Relaxed structures: amorphous B61H31N8 at 1.175 g/cm³

A learned potential made each cell by melting and quenching, and DFT then relaxed it at 0 K.

A cell of the glass, at a fixed density (B77H39N10), relaxed in r2SCAN+rVV10:
126
Lattice="11.2658 0 0 0 11.2658 0 0 0 11.2658" pbc="T T T"
B 6.757 9.02 0.126
H 10.781 8.864 0.211
B 9.712 9.377 0.245
B 6.556 10.719 0.468
H 5.485 11.228 0.528
B 9.464 11.046 0.633
N 3.541 5.717 0.673
H 10.369 0.515 0.833
H 7.213 6.994 0.814
B 9.9 6.293 1.042
B 8.223 8.487 0.995
B 8.686 5.07 1.059
B 7.906 11.149 1.506
B 8.098 6.721 1.569
H 11.203 4.22 1.687
B 7.135 9.616 1.762
B 3.137 5.622 1.948
B 9.034 9.791 1.884
H 6.305 5.073 2.087
H 0.642 7.261 2.081
H 8.527 2.933 2.198
B 10.357 4.914 2.162
B 9.308 7.69 2.22
H 7.692 0.837 2.34
B 7.441 5.304 2.353
B 10.853 6.794 2.368
B 8.7 4.068 2.49
H 4.742 7.315 2.627
H 4.003 10.266 2.788
H 11.263 1.063 2.872
H 1.071 9.482 2.922
N 2.743 5.458 3.182
B 6.374 9.222 3.216
B 9.859 10.148 3.381
B 8.013 6.719 3.506
B 5.14 8.008 3.514
B 4.697 9.738 3.596
B 10.914 0.277 3.696
B 7.891 1.023 3.741
B 0.296 9.866 3.745
H 7.331 2.07 3.779
B 10.752 5.81 3.788
B 9.909 7.334 3.808
B 9.742 4.429 3.853
B 8.054 4.905 3.918
H 6.494 0.423 4.123
B 6.789 7.738 4.164
H 0.646 5.657 4.314
B 9.246 0.254 4.363
H 10.156 3.445 4.357
B 2.162 5.401 4.38
B 6.096 10.526 4.352
B 10.315 8.832 4.463
H 7.245 4.386 4.628
H 4.79 5.341 4.748
B 9.233 5.956 4.718
B 7.346 9.321 4.747
H 2.894 8.268 4.803
B 4.04 8.578 4.785
B 8.922 9.849 4.835
H 1.873 0.209 5.039
B 0.772 11.028 4.996
B 5.298 7.38 5.167
B 4.611 10.193 5.336
B 10.635 0.801 5.392
B 0.39 9.362 5.474
N 4.866 5.893 5.607
B 0.034 2.255 5.796
N 2.392 5.233 5.777
B 6.178 9.758 5.848
H 3.916 11.034 5.797
H 1.21 8.605 5.9
B 6.679 8.148 5.953
N 0.769 3.28 6.073
H 5.676 5.513 6.117
B 10.005 9.342 6.117
B 9.367 11.023 6.094
B 4.963 8.693 6.317
B 9.023 6.308 6.428
B 3.61 5.689 6.463
B 11.083 10.709 6.485
B 1.462 4.349 6.569
H 8.551 0.12 6.898
H 0.29 6.524 6.902
H 6.956 4.847 7.115
B 7.722 7.432 7.084
B 9.46 8.068 7.076
B 10.477 6.58 7.371
H 4.495 8.534 7.398
B 7.74 5.654 7.508
H 9.791 4.049 7.623
H 0.267 10.921 7.574
B 9.433 5.172 7.772
N 3.606 5.907 7.885
N 1.483 4.617 8.061
B 2.203 5.889 8.376
B 8.447 8.172 8.527
B 10.117 7.747 8.628
B 1.932 3.469 8.663
B 7.299 6.838 8.716
N 4.847 4.02 9.073
B 4.305 5.319 9.069
B 10.096 6.059 9.118
N 1.656 6.977 9.087
H 2.245 7.806 9.09
H 6.671 10.303 9.13
N 2.663 2.528 9.221
B 3.88 3.14 9.166
B 8.325 5.447 9.209
H 11.054 8.415 9.203
H 6.251 7.013 9.252
H 9.709 10.683 9.292
B 0.319 7.134 9.603
B 8.751 7.169 9.779
B 7.269 10.183 10.156
B 9.067 10.425 10.258
H 8.723 3.308 10.499
B 8.353 8.801 10.517
B 8.15 4.345 10.649
H 7.884 1.424 10.665
B 3.915 5.753 10.706
B 10.627 6.454 10.722
H 6.967 4.38 10.834
B 9.14 5.7 10.758
B 7.971 0.31 11.052
H 5.883 8.226 11.226

A cell of the glass, at a fixed density (B78H40N10), relaxed in r2SCAN+rVV10:
128
Lattice="11.3095 0 0 0 11.3095 0 0 0 11.3095" pbc="T T T"
H 5.592 2.674 0.3
H 4.196 5.384 0.465
H 0.325 5.15 0.616
N 5.537 9.822 0.724
B 6.766 4.741 0.782
N 2.958 10.022 0.784
H 6.539 7.249 1.07
B 5.745 3.402 1.234
B 4.899 5.075 1.375
B 4.174 10.014 1.411
B 6.417 6.218 1.648
B 11.284 5.262 1.746
H 10.71 7.765 1.796
H 8.15 2.713 1.853
H 1.961 6.82 1.857
H 8.679 8.229 1.857
H 3.403 2.881 2.041
B 6.042 10.133 2.027
H 7.076 11.081 1.97
B 7.881 5.314 2.104
H 9.915 10.888 2.068
H 10.266 2.952 2.177
B 7.311 3.475 2.203
B 4.363 3.534 2.303
B 9.616 5.527 2.378
B 10.841 6.793 2.463
H 4.561 7.42 2.637
B 10.519 4.008 2.655
B 1.27 6.314 2.687
B 5.055 6.337 2.718
B 5.787 2.661 2.811
N 4.808 10.279 2.776
H 5.687 1.479 2.88
B 8.567 8.758 2.908
B 7.561 10.36 2.899
B 0.839 4.463 3.042
B 9.303 10.479 3
B 3.983 4.987 3.128
B 6.763 6.123 3.471
B 6.846 9.064 3.51
H 8.199 1.34 3.689
B 7.839 4.551 3.691
B 2.343 5.132 3.656
B 8.257 0.214 3.994
B 9.499 4.739 3.955
B 9.981 6.473 4.04
B 0.282 7.259 3.955
B 6.784 3.258 4.068
B 5.002 3.768 4.101
B 7.351 7.573 4.059
N 0.143 8.81 4.11
B 9.975 9.228 4.085
B 4.924 10.598 4.205
B 5.139 5.622 4.294
B 1.811 6.666 4.395
B 9.041 7.842 4.439
B 10.914 3.742 4.462
B 1.481 3.849 4.528
H 2.617 7.56 4.549
H 10.675 2.593 4.641
H 1.931 2.752 4.618
B 1.228 9.334 4.636
B 6.67 10.475 4.626
B 9.648 10.814 4.675
H 7.181 2.407 4.773
H 4.345 3.214 4.918
B 6.543 4.789 4.894
H 10.589 0.166 4.993
B 6.373 8.605 5.074
N 3.811 10.619 5.132
H 4.691 6.238 5.201
B 1.993 5.272 5.414
H 5.249 8.347 5.351
B 10.181 5.171 5.45
B 2.55 9.994 5.494
B 0.474 6.312 5.56
B 8.159 10.954 5.636
B 7.828 7.912 5.727
B 9.121 9.277 5.74
B 0.454 4.546 5.836
H 5.604 2.03 5.96
H 2.859 5.256 6.227
B 7.362 9.566 6.171
H 9.76 2.621 6.412
H 8.228 0.476 6.465
B 7.105 5.079 6.535
H 0.364 7.061 6.487
B 3.955 10.83 6.584
B 8.958 5.239 6.716
H 9.88 9.143 6.653
B 5.715 1.343 6.905
H 0.472 4.019 6.904
B 7.868 6.668 6.879
N 2.678 10.095 6.967
N 4.866 0.224 7.328
H 6.912 9.694 7.262
H 5.371 6.841 7.437
B 9.279 2.733 7.481
B 7.88 3.881 7.575
B 6.384 6.302 7.754
N 6.615 1.358 8.01
B 8.955 6.125 8.163
B 7.804 2.127 8.327
B 2.354 9.946 8.28
B 9.268 4.486 8.418
B 5.826 0.225 8.486
H 5.312 4.133 8.534
B 6.357 4.7 8.609
B 7.725 7.231 8.559
H 9.999 0.593 8.729
B 9.42 1.628 8.739
H 7.858 8.397 8.729
B 10.113 3.161 9.159
B 7.621 3.665 9.268
B 6.626 6.27 9.531
H 11.231 3.206 9.557
N 2.21 9.879 9.56
N 5.887 10.709 9.586
B 8.411 6.201 9.872
B 8.542 2.322 9.95
H 5.799 6.866 10.149
B 8.902 4.277 10.19
B 7.229 4.905 10.427
H 9.021 6.803 10.698
B 2.585 9.94 10.839
B 5.784 10.239 10.755
H 8.278 1.914 11.032
H 9.533 4.242 11.193

A cell of the glass, at a fixed density (B79H40N11), relaxed in r2SCAN+rVV10:
130
Lattice="11.4002 0 0 0 11.4002 0 0 0 11.4002" pbc="T T T"
B 10.671 0.207 0.093
N 4.549 4.278 0.144
B 10.611 9.742 0.114
B 5.615 7.743 0.268
B 7.103 6.731 0.374
B 7.824 1.069 0.471
H 4.534 7.316 0.527
H 0.112 0.817 0.684
H 7.091 5.575 0.675
H 2.26 7.986 0.683
B 6.045 9.409 0.716
B 11.23 6.931 0.895
B 8.444 7.776 0.917
H 0.829 4.146 1.044
B 9.23 0.134 1.104
N 3.325 0.43 1.145
B 7.813 9.449 1.069
B 4.892 4.693 1.33
B 11.125 8.682 1.328
H 5.31 10.156 1.27
B 1.404 7.844 1.492
B 6.82 8.031 1.541
N 1.37 4.648 1.743
B 9.86 7.535 1.787
B 0.919 6.041 1.978
H 1.134 10.511 2.01
B 7.927 0.867 2.078
H 10.005 4.987 2.2
B 10.527 6.056 2.311
B 3.204 0.46 2.416
B 0.845 9.417 2.389
B 8.158 10.496 2.403
N 5.18 5.015 2.572
B 9.654 0.176 2.682
H 6.578 7.823 2.688
B 1.929 3.972 2.826
B 10.602 8.898 3.041
B 0.351 2.07 3.144
B 1.676 7.011 3.051
N 1.604 2.566 3.178
H 3.263 9.005 3.161
B 2.149 8.596 3.272
B 7.132 0.178 3.422
H 5.978 0.476 3.388
B 10.03 7.194 3.538
B 9.486 10.064 3.512
B 10.369 1.492 3.596
H 2.666 4.536 3.578
B 5.79 5.554 3.57
B 8.489 1.424 3.728
N 3.091 0.67 3.777
B 0.264 6.33 3.812
B 9.29 2.765 4.078
B 2.445 1.869 4.239
B 0.85 9.255 4.194
B 7.779 10.072 4.153
H 3.571 0.067 4.44
H 9.469 3.885 4.382
H 7 9.201 4.36
B 9.787 0.232 4.462
H 0.317 5.364 4.508
H 7.121 6.738 4.622
B 1.447 7.684 4.586
B 11.051 8.06 4.581
N 6.379 6.048 4.678
H 0.923 10.248 4.844
B 8.037 0.212 5.032
B 9.606 7.16 5.153
B 9.174 10.262 5.19
N 2.551 2.487 5.499
H 2.166 3.428 5.487
H 2.019 7.285 5.545
H 6.231 5.691 5.611
B 9.692 8.752 5.733
H 7.452 0.685 5.952
B 9.506 5.978 6.383
B 8.728 7.508 6.641
H 9.41 3.353 6.732
H 7.534 7.576 6.685
B 3.068 2.155 6.814
B 9.354 4.511 6.986
H 0.482 8.124 7.07
N 3.288 0.894 7.365
B 10.878 5.715 7.367
H 2.037 5.51 7.529
H 10.358 10.496 7.711
B 0.158 7.319 7.878
B 3.488 3.306 7.966
B 9.78 6.966 8.014
B 1.043 5.786 8.134
H 8.421 1.109 8.222
H 8.702 4.536 8.216
H 0.068 3.353 8.283
B 3.4 0.575 8.639
B 11.295 4.485 8.602
B 9.677 5.225 8.64
H 7.838 9.226 8.662
B 10.036 10.661 8.843
N 3.963 3.824 9.037
B 8.797 0.455 9.137
H 11.065 1.649 9.365
H 6.054 6.534 9.355
B 0.947 7.047 9.411
B 10.694 7.755 9.359
B 8.469 10.118 9.54
H 1.9 7.697 9.703
H 4.981 9.372 9.695
B 10.426 0.742 9.778
H 6.545 0.762 9.773
B 9.504 6.474 9.786
B 7.449 8.675 9.795
N 3.474 0.332 9.933
B 0.812 5.343 9.851
B 10.17 9.271 9.923
H 1.005 10.525 10.02
B 10.489 4.951 10.143
B 6.494 7.269 10.185
B 11.229 10.618 10.172
B 4.25 4.088 10.298
B 7.431 0.227 10.374
B 5.839 8.947 10.396
H 1.669 4.775 10.453
B 11.118 6.52 10.622
B 8.25 7.265 10.577
B 9.076 0.998 10.821
H 10.117 4.112 10.908
B 7.191 10.008 10.91
B 8.713 8.982 11.012
B 3.407 0.357 11.222
H 8.679 2.121 11.347

A cell of the glass, at a fixed density (B78H40N10), relaxed in r2SCAN+rVV10:
128
Lattice="11.3095 0 0 0 11.3095 0 0 0 11.3095" pbc="T T T"
H 2.479 2.806 0.038
H 5.859 2.599 0.163
H 4.288 7.529 0.155
H 10.399 0.342 0.265
H 1.574 8.88 0.298
B 6.324 0.078 0.439
H 3.766 0.671 0.516
B 0.454 6.659 0.518
B 1.001 4.924 0.683
H 4.899 9.25 0.666
H 10.581 9.15 0.824
B 2.141 6.427 0.989
H 11.089 7.085 1.402
H 6.64 0.185 1.579
B 1.191 5.081 2.477
N 2.06 6.251 2.483
H 2.052 9.459 3.039
N 2.586 8.616 3.207
B 1.794 7.405 3.343
N 0.636 4.769 3.793
H 9.597 9.372 3.843
H 4.251 6.874 3.879
B 3.753 8.875 4.044
H 7.388 7.134 4.218
N 0.711 7.276 4.346
H 1.133 10.328 4.345
N 4.492 7.691 4.436
N 4.061 10.18 4.488
B 3.666 0.058 4.729
B 0.467 5.944 4.658
H 5.481 4.786 4.889
B 10.085 9.369 4.926
N 3.185 1.296 5.013
N 10.369 0.95 5.115
B 0.654 4.163 5.088
B 11.234 1.864 5.246
B 2.183 2.058 5.177
B 0.47 9.897 5.223
H 7.107 9.949 5.195
B 6.998 6.853 5.306
B 0.12 8.226 5.324
N 0.998 2.761 5.37
B 5.304 7.294 5.585
B 5.838 5.596 5.688
B 10.474 10.966 5.728
H 8.143 4.544 5.779
N 0.27 5.279 5.974
B 7.486 5.421 6.244
B 9.7 8.081 6.195
B 9.148 9.854 6.316
B 7.34 9.827 6.365
H 3.524 5.67 6.486
B 8.154 7 6.595
H 2.275 8.643 6.604
B 1.136 8.953 6.598
B 6.605 8.168 6.66
B 4.585 6.152 6.755
B 0.616 10.639 6.806
H 5.791 1.711 6.884
H 1.383 0.209 7.038
B 11.191 7.76 7.085
H 4.028 8.735 7.113
B 0.265 6.061 7.183
B 4.837 7.873 7.214
B 8.261 8.63 7.183
H 9.508 1.816 7.408
B 6.033 5.238 7.536
B 10.308 10.674 7.493
H 1.848 6.04 7.573
B 6.817 10.809 7.573
B 9.934 8.938 7.727
B 6.082 1.065 7.832
H 5.789 4.113 7.815
B 7.792 5.801 7.938
B 9.351 0.834 8.056
B 0.181 9.434 8.074
H 10.849 5.326 8.236
H 1.39 3.262 8.296
B 7.53 7.496 8.262
B 4.831 6.569 8.438
B 7.674 0.625 8.543
H 8.624 5.131 8.467
B 5.384 10.931 8.481
B 5.891 7.983 8.583
B 1.912 5.813 8.794
B 8.657 8.699 8.892
H 0.174 1.147 9.018
B 6.476 6.339 8.998
H 2.435 8.379 8.95
B 10.618 0.33 9.086
H 3.924 1.735 9.06
H 6.901 2.989 9.151
H 4.034 3.875 9.174
B 1.497 4.042 9.192
B 7.448 10.308 9.154
B 6.555 1.865 9.307
B 0.307 5.31 9.27
B 4.862 1.096 9.405
B 3.492 6.22 9.5
B 10.832 8.415 9.489
B 5.84 9.5 9.467
H 3.304 10.286 9.473
B 3.123 4.514 9.575
B 2.283 7.431 9.643
B 8.96 0.563 9.732
B 0.136 10.136 9.808
B 4.415 10.597 9.763
B 0.436 7.002 10.047
H 6.649 6.003 10.131
H 1.216 10.376 10.224
B 7.409 0.641 10.382
B 9.214 8.103 10.353
B 8.619 9.755 10.409
B 0.381 4.002 10.545
B 10.111 10.972 10.635
H 10.963 3.07 10.656
B 10.935 5.556 10.833
B 7.021 10.153 10.769
B 5.925 1.583 10.861
B 2.111 3.831 10.87
H 9.773 5.466 11.024
H 8.866 7.165 10.966
B 10.218 9.313 11.021
B 2.933 5.352 11.067
B 3.271 7.041 11.115
B 4.695 0.36 11.156
B 1.672 7.759 11.241
B 5.33 10.015 11.188

A cell of the glass, at a fixed density (B77H39N10), relaxed in r2SCAN+rVV10:
126
Lattice="11.2658 0 0 0 11.2658 0 0 0 11.2658" pbc="T T T"
H 7.353 0.2 0.165
B 10.439 3.501 0.176
N 6.913 10.562 0.219
N 3.548 8.175 0.262
N 6.022 8.546 0.346
B 0.846 6.966 0.447
H 10.268 2.356 0.459
B 1.532 5.32 0.468
H 2.709 5.157 0.626
B 6.867 7.234 0.606
B 10.418 6.802 0.963
H 4.67 1.848 1.127
B 0.376 4.182 1.153
H 3.589 8.601 1.187
B 6.059 9.908 1.223
B 9.976 4.986 1.267
N 6.29 6.286 1.427
H 9.9 7.703 1.542
B 0.423 5.851 1.713
H 0.783 3.393 1.937
H 9.337 4.738 2.24
B 6.049 5.285 2.155
B 4.573 1.715 2.307
N 5.441 10.284 2.356
H 2.507 3.097 2.595
H 0.738 6.031 2.846
H 2.588 0.006 2.908
B 5.063 0.129 3.027
N 5.769 4.292 3.051
B 3.419 0.788 3.249
B 5.172 2.999 3.202
H 7.167 1.257 3.259
B 3.36 2.606 3.258
B 6.039 1.503 3.551
H 1.01 9.406 4.071
H 9.355 6.496 4.214
B 6.169 4.373 4.432
H 9.343 3.462 4.488
B 3.073 1.503 4.722
B 4.821 0.704 4.763
H 9.775 9.145 4.759
B 3.397 3.323 4.883
H 3.552 5.899 5.005
B 6.004 2.351 5.059
B 8.848 4.249 5.219
B 8.84 5.985 5.156
B 0.879 9.261 5.244
B 7.347 5.063 5.273
H 6.676 7.519 5.289
H 0.961 4.093 5.399
H 0.509 6.685 5.361
H 3.121 8.04 5.4
H 5.027 11.022 5.454
B 4.924 3.725 5.552
B 3.508 4.906 5.65
B 10.511 9.089 5.69
H 2.756 10.87 5.745
B 4.347 2.082 5.833
B 2.015 3.878 5.893
B 7.339 6.702 5.851
H 11.064 0.344 6.026
B 0.514 7.686 6.008
B 2.227 8.475 6.048
B 2.565 2.19 6.061
B 1.973 10.174 6.276
B 7.044 2.333 6.469
B 0.096 10.548 6.475
B 7.945 4.003 6.614
B 9.509 5.067 6.6
B 8.924 6.765 6.742
H 10.632 4.773 6.84
H 7.514 1.322 6.896
B 6.845 5.24 7.001
B 10.101 7.913 6.967
B 5.245 2.846 7.092
B 5.267 4.53 7.1
B 9.857 9.612 7.226
H 8.765 10.079 7.222
B 2.513 4.771 7.301
B 3.741 2.046 7.511
B 2.249 3.038 7.516
B 4.032 5.421 7.541
B 7.386 6.727 7.568
B 1.784 7.681 7.576
H 6.572 7.684 7.643
B 2.51 9.271 7.638
B 6.733 3.507 7.728
B 0.18 7.377 7.771
B 1.369 10.594 7.836
B 8.517 5.604 8.044
B 2.764 6.297 8.045
H 3.601 9.36 8.107
H 3.788 1.055 8.157
H 1.335 2.714 8.191
B 3.844 3.678 8.219
B 11.046 10.278 8.339
H 1.774 0.305 8.365
B 1.163 6.056 8.43
B 10.479 8.619 8.551
B 1.041 9.023 8.716
H 6.901 3.42 8.9
B 4.064 6.766 8.91
H 10.159 2.947 8.974
B 6.468 7.825 8.98
H 10.642 11.05 9.15
B 11.031 5.426 9.284
H 3.96 3.768 9.402
B 9.339 5.278 9.486
N 5.116 7.508 9.518
N 7.364 8.818 9.485
B 2.422 6.739 9.597
B 10.249 3.851 9.743
N 9.898 8.079 9.795
H 1.302 8.945 9.886
H 1.466 3.385 10.145
B 8.53 8.053 10.117
B 0.926 5.997 10.248
B 10.594 6.891 10.448
B 0.65 4.115 10.598
B 6.862 9.429 10.683
B 9.005 4.374 10.894
B 4.812 8.072 10.901
H 7.943 3.854 11.053
N 8.069 7.112 11.14
B 2.299 7.618 11.1
B 9.165 6.076 11.234
